Relaxed point defects in Ga2ZnGeN4 (Pmn21)

Each is one defect in a periodic cell, named by the atoms that it adds and removes. Nearby atoms may have rearranged, and its site needn't be the most stable one. Unless it was free, the lattice is the bulk crystal's, which may come from another functional.

One interstitial N atom (Ga16Ge8N33Zn8, charge -1), loosely relaxed in r2SCAN:
65
Lattice="6.395 5.4793 -5.1858 6.395 -5.4793 -5.1858 -6.395 5.4793 -5.1858" pbc="T T T"
Ga 4.783 4.602 -13.012
N 3.176 3.714 -12.515
N 6.375 3.784 -12.273
N 4.698 6.421 -12.33
Ga 1.345 0.92 -10.53
Zn 3.132 3.934 -10.474
Ga 8.008 0.93 -10.394
Ga 11.12 0.942 -10.399
N 2.784 2.069 -10.444
Ge 6.37 3.684 -10.403
Ga 4.788 6.426 -10.391
Ga 1.545 6.471 -10.382
Ga 4.98 0.811 -10.35
N -0.132 1.925 -9.802
N 6.462 1.915 -9.809
N -0.023 7.429 -9.788
N 4.872 4.595 -9.731
N 1.428 4.679 -9.703
N 3.176 7.247 -9.681
N 9.563 1.751 -9.65
N 3.512 1.366 -9.395
Ga 1.596 -0.851 -7.797
Ga 4.783 -0.901 -7.762
Ga 7.96 -0.876 -7.813
Zn 0.012 1.843 -7.776
Zn 6.347 1.84 -7.771
Ge 9.574 1.819 -7.78
Ga -1.62 4.558 -7.77
Ga 1.589 4.575 -7.777
Ga 4.758 4.565 -7.786
Zn -0.022 7.346 -7.768
Ge 3.164 7.309 -7.811
Ge 3.25 1.786 -7.664
Ge -3.252 7.304 -7.477
N 3.172 -1.872 -7.242
N -3.226 3.599 -7.219
N 3.175 3.601 -7.195
N 4.659 6.408 -7.157
N 6.391 -1.728 -7.052
N 1.684 0.941 -7.064
N 8.054 0.947 -7.136
N -0.005 3.747 -7.074
N 6.355 3.742 -7.077
N -1.653 6.364 -7.086
N 1.671 6.413 -7.145
N 4.74 0.883 -6.996
Zn 3.185 -1.831 -5.201
Ge 6.374 -1.776 -5.177
Ge 0.029 3.635 -5.209
Zn -3.21 3.716 -5.176
Ge 6.364 3.705 -5.204
Ga 1.625 0.917 -5.1
Ga 4.768 0.935 -5.064
Zn 3.188 3.592 -5.108
N -0.003 1.873 -4.652
N 1.495 -0.942 -4.578
N -4.925 4.623 -4.564
N 1.499 4.585 -4.569
N 4.865 4.606 -4.578
N 4.852 -0.918 -4.516
N -1.455 4.476 -4.517
N 3.189 1.73 -4.308
Ga 1.563 -0.959 -2.65
Zn -0.071 1.87 -2.64
N 1.533 0.846 -2.091

One interstitial N atom (Ga16Ge8N33Zn8, charge -3), loosely relaxed in r2SCAN:
65
Lattice="6.395 5.4793 -5.1858 6.395 -5.4793 -5.1858 -6.395 5.4793 -5.1858" pbc="T T T"
Ga 5.032 4.619 -13.093
N 3.291 3.658 -12.414
N 4.721 6.376 -12.301
N 6.399 3.639 -12.013
Ga 7.965 0.908 -10.373
Ga 11.187 0.907 -10.381
Zn 3.19 3.626 -10.386
Ga 4.807 6.356 -10.38
Ga 1.589 6.476 -10.374
Ga 1.517 0.784 -10.275
Ga 4.756 0.907 -10.35
Ge 0.083 9.333 -10.304
Ge 6.38 3.643 -10.195
N -0.061 2.011 -9.876
N 1.507 4.622 -9.759
N 0.025 7.466 -9.774
N 9.563 1.726 -9.7
N 6.37 1.827 -9.736
N 4.842 4.563 -9.677
N 3.146 1.703 -9.614
N 3.223 7.182 -9.636
N 0.429 -0.329 -8.87
Ga 4.782 -0.883 -7.781
Ga 8.063 -0.896 -7.778
Zn 0.048 1.732 -7.834
Ge 9.649 1.774 -7.829
Ga -1.539 4.583 -7.832
Ga 1.589 4.574 -7.817
Ge 3.188 7.309 -7.774
Ge 3.18 1.809 -7.74
Zn 6.397 1.861 -7.716
Ga 4.74 4.58 -7.742
Ge -3.196 7.347 -7.743
Zn -0.009 7.351 -7.738
Ga 1.549 -0.881 -7.532
N -3.017 3.523 -7.397
N 3.137 3.601 -7.261
N 3.195 -1.866 -7.203
N 6.408 -1.646 -7.1
N 4.704 0.929 -7.113
N 8.11 0.943 -7.133
N 0.029 3.748 -7.075
N 6.258 3.726 -7.089
N -1.697 6.389 -7.107
N 1.686 6.392 -7.135
N 4.698 6.436 -7.147
N 1.745 0.98 -6.927
N -4.585 4.428 -5.57
Zn -2.988 3.519 -5.306
Ge 6.384 -1.729 -5.238
Ga 4.827 1.028 -5.171
Zn 3.103 3.609 -5.238
Ge 0.01 3.673 -5.204
Zn 3.187 -1.802 -5.097
Ga 1.602 0.91 -5.022
N 4.676 4.535 -4.69
N 4.899 -0.809 -4.584
N -0.03 1.904 -4.618
N -1.481 4.563 -4.531
N 1.49 4.569 -4.534
N 1.502 -0.921 -4.391
N 3.215 1.756 -4.423
Zn -0.017 1.9 -2.579
Ga 1.629 -0.919 -2.322
N 1.656 1.069 -1.981

One interstitial N atom (Ga16Ge8N33Zn8, charge +2, atomic moments summing to 0.8 μB), loosely relaxed in r2SCAN:
65
Lattice="6.395 5.4793 -5.1858 6.395 -5.4793 -5.1858 -6.395 5.4793 -5.1858" pbc="T T T"
Ga 7.935 4.137 -13.159
Ga 4.774 4.556 -12.998
N 3.189 3.6 -12.413
N 6.352 3.676 -12.267
N 4.648 6.38 -12.338
Ga 1.578 0.902 -10.373
Ga 4.816 0.895 -10.392
Ga 7.986 0.907 -10.407
Ga 11.17 0.902 -10.406
Zn 3.184 3.67 -10.403
Ge 6.395 3.661 -10.386
Ga 1.59 6.388 -10.396
Ga 4.791 6.387 -10.399
N -0.021 1.91 -9.875
N 6.394 1.884 -9.836
N 4.89 4.562 -9.762
N -0.005 7.364 -9.835
N 3.2 1.727 -9.672
N 9.579 1.726 -9.687
N 1.502 4.562 -9.75
N 3.195 7.192 -9.678
Zn -0.367 2.036 -7.94
Ge 3.457 1.954 -7.873
Ga 4.781 -0.931 -7.824
Ga 7.988 -0.922 -7.814
Zn 6.439 1.828 -7.814
Ge 9.536 1.786 -7.819
Ga -1.63 4.579 -7.809
Ga 1.598 4.564 -7.817
Ga 4.834 4.613 -7.825
Zn -0.032 7.23 -7.806
Ge 3.211 7.239 -7.812
Ge -3.183 7.3 -7.741
N 1.07 0.651 -7.554
N 3.182 -1.917 -7.252
N -3.196 3.564 -7.257
N 8.06 0.894 -7.15
N 3.234 3.645 -7.237
N 1.686 6.382 -7.164
N 4.722 6.4 -7.152
N 6.38 -1.717 -7.098
N 4.744 0.895 -7.139
N 6.386 3.733 -7.109
N -0.009 3.759 -7.088
N -1.694 6.376 -7.129
N 1.938 1.135 -6.876
Ge 6.355 3.648 -5.253
Zn 3.192 -1.847 -5.2
Ge 6.389 -1.777 -5.239
Ga 4.801 0.913 -5.181
Zn -3.16 3.597 -5.245
Zn 3.198 3.645 -5.182
Ge 0.002 3.68 -5.21
Ga 1.588 0.946 -4.862
N 4.873 -0.916 -4.567
N -0.024 1.902 -4.639
N -4.88 4.504 -4.635
N -1.517 4.554 -4.569
N 1.51 4.561 -4.573
N 4.89 4.568 -4.563
N 1.51 -0.922 -4.549
N 3.231 1.754 -4.422
Ga 1.612 -0.94 -2.58
Zn -0.009 1.864 -2.571
N 1.686 0.909 -1.954

One interstitial N atom (Ga16Ge8N33Zn8, charge -2, atomic moments summing to 0.8 μB), loosely relaxed in r2SCAN:
65
Lattice="6.395 5.4793 -5.1858 6.395 -5.4793 -5.1858 -6.395 5.4793 -5.1858" pbc="T T T"
Ga 4.926 4.575 -13.055
N 3.25 3.64 -12.4
N 4.736 6.374 -12.327
N 6.378 3.689 -12.069
Ga 4.769 0.916 -10.351
Ga 7.972 0.917 -10.371
Ga 11.196 0.909 -10.365
Zn 3.182 3.635 -10.37
Ga 4.816 6.358 -10.388
Ga 1.592 6.463 -10.371
Ga 1.548 0.839 -10.318
Ge 0.052 9.277 -10.334
Ge 6.375 3.657 -10.233
N -0.05 2.003 -9.859
N 6.377 1.852 -9.757
N 0.019 7.447 -9.782
N 9.573 1.731 -9.688
N 1.501 4.619 -9.747
N 4.845 4.566 -9.686
N 3.162 1.713 -9.618
N 3.229 7.166 -9.633
N 0.596 -0.374 -9.005
Ga 4.785 -0.881 -7.775
Ga 8.037 -0.894 -7.774
Zn 0.047 1.788 -7.82
Ge 9.636 1.78 -7.821
Ga -1.561 4.59 -7.815
Ga 1.585 4.58 -7.808
Ga 4.738 4.583 -7.753
Ge 3.193 7.3 -7.769
Ge 3.178 1.813 -7.743
Zn 6.394 1.862 -7.732
Ge -3.202 7.334 -7.747
Zn -0.009 7.355 -7.744
Ga 1.572 -0.881 -7.538
N -3.067 3.542 -7.35
N 3.2 -1.872 -7.203
N 3.142 3.604 -7.248
N 6.4 -1.658 -7.085
N 4.702 0.934 -7.114
N 8.106 0.943 -7.13
N 6.272 3.738 -7.085
N 0.014 3.755 -7.068
N -1.699 6.399 -7.107
N 1.68 6.402 -7.132
N 4.698 6.424 -7.13
N 1.725 0.978 -6.953
N -4.565 4.394 -5.502
Zn -2.952 3.5 -5.266
Ge 6.377 -1.733 -5.221
Ga 4.815 1.009 -5.171
Zn 3.116 3.619 -5.224
Ge 0.017 3.68 -5.196
Zn 3.187 -1.807 -5.108
Ga 1.597 0.919 -5.043
N 4.885 -0.823 -4.568
N -0.027 1.908 -4.614
N 4.706 4.532 -4.639
N -1.468 4.576 -4.524
N 1.498 4.577 -4.531
N 1.495 -0.916 -4.415
N 3.208 1.755 -4.425
Zn -0.026 1.895 -2.575
Ga 1.608 -0.911 -2.364
N 1.652 1.039 -1.971

One interstitial Zn atom (Ga16Ge8N32Zn9, charge +2), loosely relaxed in r2SCAN:
65
Lattice="6.395 5.4793 -5.1858 6.395 -5.4793 -5.1858 -6.395 5.4793 -5.1858" pbc="T T T"
Ga 4.682 4.441 -12.873
N 3.133 3.534 -12.378
N 6.409 3.754 -12.264
N 4.748 6.361 -12.342
Ga 1.698 0.953 -10.501
Ga 11.121 0.955 -10.5
Ga 4.822 0.938 -10.379
Ga 7.997 0.938 -10.38
Ge 0.015 3.689 -10.364
Ge 6.409 3.674 -10.378
Ga 1.61 6.388 -10.387
Ga 4.81 6.395 -10.355
Zn 3.192 3.637 -10.342
N 0.014 1.868 -9.906
N 6.409 1.901 -9.825
N 4.894 4.563 -9.753
N 0.014 7.351 -9.824
N 3.217 1.735 -9.662
N 9.601 1.737 -9.663
N 1.524 4.569 -9.716
N 3.205 7.223 -9.683
Zn 0.02 0.28 -8.711
Ga 4.829 -0.909 -7.767
Ga 7.99 -0.908 -7.766
Ge 3.205 1.796 -7.796
Zn 6.408 1.814 -7.794
Ge 9.61 1.796 -7.796
Ga 4.804 4.521 -7.812
Ga -1.613 4.604 -7.781
Ga 1.639 4.605 -7.781
Zn 0.013 7.304 -7.791
Ge 3.221 7.259 -7.819
Ga 1.741 -1.046 -7.686
Zn 0.012 2.085 -7.371
N 3.292 -1.946 -7.191
N 1.671 0.879 -7.158
N -3.176 3.577 -7.223
N 3.202 3.577 -7.222
N 4.727 6.358 -7.21
N 6.41 -1.74 -7.051
N 4.705 0.91 -7.137
N 8.11 0.912 -7.136
N 6.408 3.725 -7.09
N -1.685 6.419 -7.137
N 1.712 6.42 -7.138
N 0.014 3.924 -6.995
Zn 3.232 -1.84 -5.155
Ga 1.613 0.916 -5.169
Ga 4.813 0.908 -5.202
Zn -3.166 3.647 -5.191
Zn 3.193 3.647 -5.19
Ge 6.408 3.615 -5.242
Ge 0.014 3.753 -5.125
N 0.014 1.926 -4.678
N 1.529 -0.915 -4.567
N 4.901 -0.91 -4.53
N 3.219 1.744 -4.498
N -4.912 4.593 -4.515
N -1.517 4.598 -4.516
N 1.544 4.598 -4.516
N 4.942 4.599 -4.514
Ga 1.617 -0.957 -2.625
Zn 0.013 1.847 -2.615
Ge 3.201 1.78 -2.634
N 1.695 0.88 -2.024

One interstitial Ga atom (Ga17Ge8N32Zn8, charge +3), loosely relaxed in r2SCAN:
65
Lattice="6.395 5.4793 -5.1858 6.395 -5.4793 -5.1858 -6.395 5.4793 -5.1858" pbc="T T T"
Ga 4.783 4.58 -12.97
Ge 3.198 7.286 -12.933
N 3.197 3.604 -12.402
N 6.375 3.732 -12.274
N 4.703 6.402 -12.292
Zn 3.197 3.675 -10.372
Ge 6.395 3.714 -10.409
Ga 1.579 6.367 -10.359
Ga 4.815 6.368 -10.359
Ga 8.01 0.915 -10.332
Ga 11.175 0.915 -10.332
Ga 1.468 1.088 -10.26
Ga 4.927 1.093 -10.256
N -0.085 1.966 -9.771
N 6.481 1.967 -9.769
N 0.013 7.396 -9.796
N 3.197 1.731 -9.66
N 1.5 4.55 -9.718
N 4.894 4.551 -9.718
N 9.592 1.754 -9.625
N 3.197 7.03 -9.555
Ga -1.486 4.527 -7.946
Ga 8.006 -0.9 -7.784
Ge 3.197 1.817 -7.773
Ga 1.609 4.537 -7.775
Ga 4.786 4.537 -7.775
Zn 0.027 7.315 -7.772
Ga 1.572 -0.886 -7.719
Ga 4.819 -0.887 -7.721
Zn -0.028 1.849 -7.736
Zn 6.424 1.849 -7.735
Ge 3.197 7.157 -7.672
N -3.197 3.665 -7.367
N 3.196 -1.928 -7.304
N 3.197 3.585 -7.214
N 6.413 -1.747 -7.09
N 1.68 0.936 -7.148
N 4.715 0.935 -7.15
N 8.087 0.922 -7.107
N 0 3.745 -7.064
N 6.394 3.745 -7.062
N 1.652 6.352 -7.08
N 4.743 6.352 -7.079
N -1.783 6.306 -7.049
Ga -3.192 5.07 -6.068
Zn 3.196 -1.838 -5.192
Ge 6.395 -1.766 -5.225
Ga 1.592 0.982 -5.209
Ga 4.803 0.982 -5.21
Ge -0.014 3.693 -5.202
Zn 3.197 3.675 -5.182
Ge 6.406 3.692 -5.2
N 1.511 -0.861 -4.639
N 4.883 -0.863 -4.642
N -0.014 1.917 -4.61
N -4.833 4.635 -4.577
N -1.568 4.635 -4.583
N 3.197 1.761 -4.473
N 1.479 4.577 -4.53
N 4.912 4.577 -4.529
Zn -3.205 3.427 -4.411
Ga 1.487 -0.952 -2.756
Zn -0.032 1.837 -2.587
Ge 3.198 1.861 -2.626
N 1.789 0.824 -1.861

One interstitial Ga atom (Ga17Ge8N32Zn8, charge +1), loosely relaxed in r2SCAN:
65
Lattice="6.395 5.4793 -5.1858 6.395 -5.4793 -5.1858 -6.395 5.4793 -5.1858" pbc="T T T"
Ga 4.802 4.544 -12.972
Ge 3.266 7.284 -12.998
N 3.211 3.57 -12.42
N 4.725 6.367 -12.309
N 6.397 3.803 -12.183
Ga 1.755 6.396 -10.592
Ga 1.578 0.9 -10.397
Ga 11.215 0.9 -10.397
Zn 3.21 3.63 -10.393
Ga 4.818 6.401 -10.369
Ge 6.397 3.745 -10.297
N 0.001 7.322 -10.335
Ga 4.721 0.879 -10.236
Ga 8.071 0.88 -10.236
N 6.396 1.895 -9.869
N 0.002 1.88 -9.814
N 3.128 1.758 -9.655
N 9.665 1.757 -9.655
N 1.505 4.595 -9.75
N 4.855 4.579 -9.714
N 3.204 7.2 -9.652
Ga 0.001 6.107 -8.849
Ga 4.783 -0.977 -7.803
Ga 8.011 -0.977 -7.803
Ga 1.597 -0.936 -7.786
Zn 0.002 1.806 -7.781
Ge 3.132 1.805 -7.812
Ga 4.78 4.573 -7.782
Ge -3.214 7.264 -7.762
Ge 3.217 7.264 -7.762
Zn 6.396 1.85 -7.743
Ga -1.628 4.535 -7.703
Ga 1.631 4.535 -7.703
N 4.658 0.88 -7.29
N 8.135 0.88 -7.289
N 3.188 -1.91 -7.234
N -3.209 3.562 -7.209
N 3.212 3.562 -7.209
N 6.397 -1.734 -7.071
N 1.673 0.888 -7.124
N 0.002 3.69 -7.051
N 6.397 3.789 -7.125
N 4.742 6.393 -7.146
N -1.84 6.338 -6.964
N 1.843 6.339 -6.963
Zn 0.001 7.335 -6.984
Ga 4.643 0.917 -5.406
Ge 6.396 3.689 -5.256
Zn 3.189 -1.85 -5.207
Ge 6.397 -1.844 -5.221
Ga 1.58 0.921 -5.184
Zn -3.206 3.628 -5.176
Zn 3.21 3.629 -5.176
Ge 0.002 3.651 -5.188
N 4.893 -0.884 -4.564
N 0.002 1.882 -4.619
N 1.544 -0.9 -4.528
N 3.194 1.721 -4.466
N -4.894 4.548 -4.547
N -1.511 4.519 -4.536
N 1.514 4.519 -4.535
N 4.897 4.548 -4.548
Ga 1.618 -0.907 -2.596
Zn 0.002 1.829 -2.601
N 1.657 0.913 -1.96

One interstitial Ga atom (Ga17Ge8N32Zn8, charge +2, atomic moments summing to 0.8 μB), loosely relaxed in r2SCAN:
65
Lattice="6.395 5.4793 -5.1858 6.395 -5.4793 -5.1858 -6.395 5.4793 -5.1858" pbc="T T T"
Ga 4.776 4.578 -12.969
N 3.197 3.599 -12.393
N 6.345 3.722 -12.251
N 4.701 6.405 -12.301
Ge 0.037 3.691 -10.399
Zn 3.197 3.685 -10.362
Ge 6.357 3.692 -10.398
Ga 1.589 6.398 -10.36
Ga 4.805 6.398 -10.36
Ga 7.993 0.912 -10.345
Ga 11.192 0.912 -10.345
Ga 1.526 1.015 -10.261
Ga 4.87 1.018 -10.259
N -0.044 1.938 -9.779
N 6.44 1.939 -9.777
N 0.005 7.388 -9.8
N 9.592 1.728 -9.663
N 1.511 4.578 -9.707
N 4.883 4.579 -9.707
N 3.197 1.786 -9.633
N 3.197 7.109 -9.571
Ga -1.456 4.537 -7.967
Ga 8.013 -0.901 -7.783
Ge 3.197 1.825 -7.764
Ge 9.592 1.794 -7.79
Ga 1.616 4.549 -7.767
Ga 4.779 4.549 -7.766
Zn 0.01 7.315 -7.774
Ga 1.54 -0.887 -7.674
Ga 4.853 -0.887 -7.676
Zn -0.018 1.848 -7.744
Zn 6.413 1.849 -7.743
Ge 3.197 7.189 -7.686
N -3.197 3.647 -7.536
N 3.197 -1.909 -7.288
N 3.197 3.593 -7.2
N 6.443 -1.756 -7.066
N 1.682 0.944 -7.129
N 4.713 0.944 -7.13
N 8.089 0.926 -7.115
N 0.009 3.749 -7.051
N -1.736 6.333 -7.1
N 1.655 6.369 -7.092
N 4.74 6.369 -7.092
N 6.386 3.749 -7.049
Ga -3.194 4.977 -6.177
Zn 3.197 -1.844 -5.177
Ga 1.587 0.971 -5.202
Ga 4.807 0.971 -5.202
Ge 0.016 3.688 -5.174
Zn 3.197 3.662 -5.18
Ge 6.377 3.688 -5.173
N 1.487 -0.88 -4.66
N 4.907 -0.881 -4.661
N -0.007 1.91 -4.615
N 3.197 1.743 -4.472
N -4.954 4.615 -4.459
N -1.444 4.616 -4.462
N 1.52 4.572 -4.53
N 4.873 4.572 -4.53
Zn -3.2 3.544 -4.394
Ga 1.457 -0.941 -2.779
Zn -0.011 1.836 -2.588
Ge 3.197 1.854 -2.625
N 1.735 0.855 -1.916

One interstitial Ge atom (Ga16Ge9N32Zn8, charge +4), relaxed in r2SCAN:
65
Lattice="6.395 5.4793 -5.1858 6.395 -5.4793 -5.1858 -6.395 5.4793 -5.1858" pbc="T T T"
Ga 4.783 4.577 -12.973
Ge 3.197 7.269 -12.927
N 3.197 3.596 -12.401
N 6.377 3.729 -12.283
N 4.704 6.398 -12.29
Zn 3.197 3.685 -10.373
Ge 6.393 3.717 -10.416
Ga 1.581 6.365 -10.358
Ga 4.813 6.364 -10.359
Ga 8.01 0.918 -10.325
Ga 11.173 0.918 -10.326
Ga 1.465 1.117 -10.23
Ga 4.928 1.116 -10.231
N -0.095 1.976 -9.769
N 6.488 1.975 -9.768
N 0.015 7.4 -9.795
N 3.197 1.741 -9.653
N 1.498 4.55 -9.719
N 4.896 4.55 -9.719
N 9.592 1.764 -9.615
N 3.197 7.027 -9.553
Ga -1.452 4.522 -7.971
Ga 8.007 -0.902 -7.787
Ge 3.197 1.822 -7.767
Ga 1.614 4.53 -7.777
Ga 4.781 4.53 -7.777
Zn 0.08 7.332 -7.785
Ga 1.578 -0.881 -7.706
Ga 4.815 -0.878 -7.706
Zn -0.033 1.842 -7.737
Zn 6.427 1.843 -7.736
Ge 3.196 7.141 -7.668
N -3.197 3.685 -7.368
N 3.197 -1.935 -7.311
N 1.678 0.937 -7.153
N 4.716 0.939 -7.152
N 3.197 3.585 -7.207
N 6.412 -1.748 -7.097
N 8.086 0.919 -7.103
N 0.004 3.736 -7.07
N 6.39 3.737 -7.069
N 1.652 6.342 -7.071
N 4.741 6.343 -7.072
N -1.828 6.256 -7.007
Ge -3.197 5.056 -6.092
Zn 3.196 -1.837 -5.195
Ge 6.396 -1.761 -5.23
Ga 1.591 0.989 -5.213
Ga 4.804 0.989 -5.213
Ge -0.009 3.693 -5.214
Zn 3.197 3.682 -5.178
Ge 6.404 3.692 -5.212
N 1.512 -0.857 -4.653
N 4.881 -0.857 -4.654
N -0.016 1.921 -4.611
N -4.803 4.645 -4.615
N -1.59 4.645 -4.615
N 3.197 1.763 -4.471
N 1.471 4.581 -4.528
N 4.923 4.58 -4.529
Zn -3.197 3.421 -4.352
Ga 1.451 -0.956 -2.785
Zn -0.097 1.865 -2.608
Ge 3.2 1.862 -2.63
N 1.843 0.769 -1.814

One interstitial Ge atom (Ga16Ge9N32Zn8, charge +2), loosely relaxed in r2SCAN:
65
Lattice="6.395 5.4793 -5.1858 6.395 -5.4793 -5.1858 -6.395 5.4793 -5.1858" pbc="T T T"
Ga 4.796 4.552 -12.971
Ge 3.255 7.274 -13.009
N 3.206 3.571 -12.417
N 4.718 6.374 -12.314
N 6.397 3.82 -12.186
Zn 6.393 1.893 -12.111
Ga 1.78 6.4 -10.604
Ga 1.576 0.899 -10.396
Ga 11.216 0.899 -10.396
Zn 3.22 3.635 -10.394
Ga 4.821 6.409 -10.373
Ga 4.722 0.881 -10.256
Ga 8.069 0.882 -10.258
Ge 6.397 3.767 -10.295
N 0.004 7.305 -10.223
N 6.396 1.905 -9.886
N 0.001 1.88 -9.813
N 3.134 1.76 -9.668
N 9.657 1.758 -9.669
N 1.485 4.616 -9.73
N 4.854 4.589 -9.706
N 3.208 7.207 -9.656
Ge 0.006 6.054 -8.811
Ga 4.787 -0.978 -7.812
Ga 8.007 -0.978 -7.814
Ga 1.603 -0.927 -7.785
Zn 0.002 1.805 -7.781
Ge 3.144 1.795 -7.822
Zn 6.396 1.843 -7.773
Ga 4.792 4.567 -7.774
Ge 3.221 7.268 -7.772
Ga -1.664 4.492 -7.686
Ga 1.668 4.491 -7.682
N 4.674 0.88 -7.289
N 8.119 0.88 -7.29
N 3.192 -1.909 -7.231
N -3.231 3.546 -7.205
N 3.236 3.546 -7.204
N 6.397 -1.739 -7.077
N 1.68 0.895 -7.127
N 0.002 3.706 -7.061
N 6.397 3.757 -7.102
N 4.731 6.386 -7.143
N -1.797 6.346 -7.016
N 1.797 6.347 -7.021
Ga 4.621 0.919 -5.416
Ge 6.396 -1.856 -5.233
Zn 3.177 -1.846 -5.209
Ga 1.578 0.93 -5.187
Zn -3.21 3.629 -5.172
Zn 3.215 3.628 -5.17
Ge 0.001 3.656 -5.193
Ge 6.397 3.694 -5.235
N 0.002 1.89 -4.623
N 1.517 4.528 -4.551
N 1.544 -0.891 -4.521
N 4.911 -0.867 -4.547
N 3.191 1.726 -4.469
N -4.891 4.548 -4.543
N -1.513 4.528 -4.549
N 4.896 4.547 -4.543
Ga 1.607 -0.912 -2.588
Zn 0.001 1.822 -2.603
Ge 3.177 1.788 -2.585
N 1.665 0.907 -1.957

One interstitial Ge atom (Ga16Ge9N32Zn8, charge +3, atomic moments summing to 0.8 μB), loosely relaxed in r2SCAN:
65
Lattice="6.395 5.4793 -5.1858 6.395 -5.4793 -5.1858 -6.395 5.4793 -5.1858" pbc="T T T"
Ga 4.775 4.584 -12.971
Ge 3.196 7.267 -12.961
N 3.198 3.599 -12.392
N 6.345 3.719 -12.263
N 4.701 6.409 -12.293
Zn 3.197 3.68 -10.362
Ge 6.358 3.697 -10.409
Ga 1.589 6.394 -10.354
Ga 4.806 6.394 -10.354
Ga 8.001 0.916 -10.34
Ga 11.182 0.917 -10.34
Ga 1.497 1.04 -10.225
Ga 4.896 1.036 -10.228
N -0.064 1.953 -9.773
N 6.456 1.951 -9.774
N 0.002 7.388 -9.793
N 1.511 4.574 -9.708
N 4.883 4.573 -9.71
N 9.591 1.747 -9.644
N 3.197 1.764 -9.64
N 3.197 7.111 -9.574
Ga -1.423 4.531 -7.988
Ga 8.015 -0.896 -7.784
Ge 3.197 1.818 -7.763
Ga 1.621 4.542 -7.768
Ga 4.772 4.542 -7.769
Zn 0.032 7.317 -7.774
Ga 1.545 -0.89 -7.678
Ga 4.852 -0.89 -7.676
Zn -0.023 1.847 -7.738
Zn 6.416 1.846 -7.739
Ge 3.197 7.178 -7.688
N -3.2 3.675 -7.505
N 3.198 -1.915 -7.298
N 3.197 3.583 -7.203
N 6.445 -1.761 -7.075
N 1.679 0.938 -7.139
N 4.715 0.938 -7.138
N 8.088 0.929 -7.107
N 6.38 3.742 -7.051
N -1.775 6.296 -7.071
N 1.657 6.361 -7.087
N 4.737 6.361 -7.087
N 0.013 3.743 -7.05
Ge -3.203 5.016 -6.195
Zn 3.197 -1.841 -5.19
Ge 6.431 -1.781 -5.22
Ga 1.589 0.975 -5.211
Ga 4.806 0.976 -5.209
Ge 0.023 3.684 -5.177
Zn 3.198 3.668 -5.182
Ge 6.372 3.685 -5.179
N 1.491 -0.877 -4.672
N 4.903 -0.876 -4.67
N -0.002 1.908 -4.607
N 3.197 1.747 -4.475
N -4.935 4.619 -4.492
N -1.457 4.618 -4.487
N 1.516 4.578 -4.528
N 4.88 4.578 -4.529
Zn -3.193 3.54 -4.371
Ga 1.419 -0.95 -2.806
Zn -0.033 1.837 -2.588
Ge 3.198 1.869 -2.637
N 1.776 0.815 -1.884

One interstitial Ge atom (Ga16Ge9N32Zn8, charge +1, atomic moments summing to 0.7 μB), loosely relaxed in r2SCAN:
65
Lattice="6.395 5.4793 -5.1858 6.395 -5.4793 -5.1858 -6.395 5.4793 -5.1858" pbc="T T T"
Ga 4.791 4.572 -12.979
N 3.224 3.559 -12.439
N 4.699 6.39 -12.321
N 6.397 4.011 -12.092
Zn 6.397 2.095 -11.997
Ga 1.73 6.311 -10.565
Ga 1.577 0.908 -10.391
Ga 11.215 0.908 -10.391
Zn 3.24 3.59 -10.414
Ga 4.801 6.405 -10.385
Ga 4.73 0.844 -10.275
Ga 8.063 0.843 -10.275
N 0.001 7.31 -10.283
Ge 6.396 3.83 -10.219
N 6.397 1.917 -9.894
N 0.001 1.876 -9.812
N 1.563 4.512 -9.79
N 3.16 1.724 -9.665
N 9.632 1.723 -9.665
N 4.827 4.599 -9.677
N 3.181 7.188 -9.667
Ge 0.003 6.393 -8.613
Ga 4.788 -0.992 -7.809
Ga 8.005 -0.992 -7.809
Ga 1.607 -0.908 -7.794
Zn 0.001 1.796 -7.782
Ge 3.17 1.8 -7.817
Ge 9.623 1.8 -7.817
Ga -1.62 4.494 -7.788
Ga 1.624 4.493 -7.787
Ga 4.767 4.58 -7.752
Ge 3.216 7.256 -7.785
Zn 6.397 1.834 -7.747
N 3.174 -1.92 -7.254
N 4.681 0.863 -7.274
N 8.112 0.863 -7.274
N -3.209 3.555 -7.214
N 3.213 3.554 -7.214
N 6.397 -1.746 -7.073
N 1.699 0.91 -7.136
N 0.001 3.694 -7.076
N 6.397 3.773 -7.125
N 4.739 6.403 -7.139
N -1.833 6.296 -7.019
N 1.839 6.294 -7.018
Ga 4.669 0.832 -5.379
Ge 6.396 3.69 -5.255
Zn 3.158 -1.89 -5.229
Ge 6.396 -1.837 -5.212
Ga 1.597 0.925 -5.199
Zn -3.21 3.613 -5.188
Ge 0.001 3.637 -5.215
Zn 3.212 3.613 -5.187
N 4.835 -0.967 -4.605
N 0.002 1.868 -4.636
N -4.894 4.546 -4.553
N 4.897 4.546 -4.553
N 1.571 -0.881 -4.492
N 3.217 1.708 -4.482
N -1.506 4.5 -4.546
N 1.509 4.5 -4.545
Ga 1.632 -0.9 -2.567
Zn 0.002 1.827 -2.61
Ge 3.182 1.777 -2.6
N 1.66 0.923 -1.954
